Relaxed crystal structures

Co2MnSn (Fm-3m), relaxed in r2SCAN:
{"group": "Fm-3m", "cell": {"a": 5.951}, "sites": [["Co", "8c", 0.25, 0.25, 0.25], ["Mn", "4a", 0, 0, 0], ["Sn", "4b", 0.5, 0.5, 0.5]]}
